Relaxed structures from a DFT study of Mn on Mo's site in MoSi2 (I4/mmm)

They can include metastable forms and reference structures, such as a clean host or a free molecule. Learned potentials proposed many of the starting structures, and made any amorphous part.

A periodic cell (MnMo35Si72, net moment 1.1 μB), relaxed in r2SCAN:
108
Lattice="9.6055 0 0 0 9.6055 0 0 0 15.636" pbc="T T T"
Mn 0 0 0
Mo 3.214 0 0
Mo 6.392 0 0
Mo 0 3.214 0
Mo 3.197 3.197 0
Mo 6.408 3.197 0
Mo 0 6.392 0
Mo 3.197 6.408 0
Mo 6.408 6.408 0
Si 1.574 1.574 1.261
Si 4.803 1.605 1.29
Si 8.031 1.574 1.261
Si 1.605 4.803 1.29
Si 4.803 4.803 1.284
Si 8.001 4.803 1.29
Si 1.574 8.031 1.261
Si 4.803 8.001 1.29
Si 8.031 8.031 1.261
Si 0 0 2.593
Si 3.203 0 2.612
Si 6.402 0 2.612
Si 0 3.203 2.612
Si 3.196 3.196 2.616
Si 6.41 3.196 2.616
Si 0 6.402 2.612
Si 3.196 6.41 2.616
Si 6.41 6.41 2.616
Mo 1.594 1.594 3.895
Mo 4.803 1.601 3.909
Mo 8.011 1.594 3.895
Mo 1.601 4.803 3.909
Mo 4.803 4.803 3.903
Mo 8.005 4.803 3.909
Mo 1.594 8.011 3.895
Mo 4.803 8.005 3.909
Mo 8.011 8.011 3.895
Si 0 0 5.191
Si 3.201 0 5.191
Si 6.405 0 5.191
Si 0 3.201 5.191
Si 3.201 3.201 5.191
Si 6.404 3.201 5.191
Si 0 6.405 5.191
Si 3.201 6.404 5.191
Si 6.404 6.404 5.191
Si 1.6 1.6 6.528
Si 4.803 1.601 6.529
Si 8.005 1.6 6.528
Si 1.601 4.803 6.529
Si 4.803 4.803 6.529
Si 8.004 4.803 6.529
Si 1.6 8.005 6.528
Si 4.803 8.004 6.529
Si 8.005 8.005 6.528
Mo 0 0 7.818
Mo 3.2 0 7.818
Mo 6.405 0 7.818
Mo 0 3.2 7.818
Mo 3.201 3.201 7.818
Mo 6.405 3.201 7.818
Mo 0 6.405 7.818
Mo 3.201 6.405 7.818
Mo 6.405 6.405 7.818
Si 1.6 1.6 9.108
Si 4.803 1.601 9.107
Si 8.005 1.6 9.108
Si 1.601 4.803 9.107
Si 4.803 4.803 9.107
Si 8.004 4.803 9.107
Si 1.6 8.005 9.108
Si 4.803 8.004 9.107
Si 8.005 8.005 9.108
Si 0 0 10.445
Si 3.201 0 10.445
Si 6.405 0 10.445
Si 0 3.201 10.445
Si 3.201 3.201 10.445
Si 6.404 3.201 10.445
Si 0 6.405 10.445
Si 3.201 6.404 10.445
Si 6.404 6.404 10.445
Mo 1.594 1.594 11.741
Mo 4.803 1.601 11.727
Mo 8.011 1.594 11.741
Mo 1.601 4.803 11.727
Mo 4.803 4.803 11.733
Mo 8.005 4.803 11.727
Mo 1.594 8.011 11.741
Mo 4.803 8.005 11.727
Mo 8.011 8.011 11.741
Si 0 0 13.043
Si 3.203 0 13.024
Si 6.402 0 13.024
Si 0 3.203 13.024
Si 3.196 3.196 13.02
Si 6.41 3.196 13.02
Si 0 6.402 13.024
Si 3.196 6.41 13.02
Si 6.41 6.41 13.02
Si 4.803 1.605 14.346
Si 1.605 4.803 14.346
Si 8.001 4.803 14.346
Si 4.803 8.001 14.346
Si 1.574 1.574 14.375
Si 8.031 1.574 14.375
Si 4.803 4.803 14.352
Si 1.574 8.031 14.375
Si 8.031 8.031 14.375
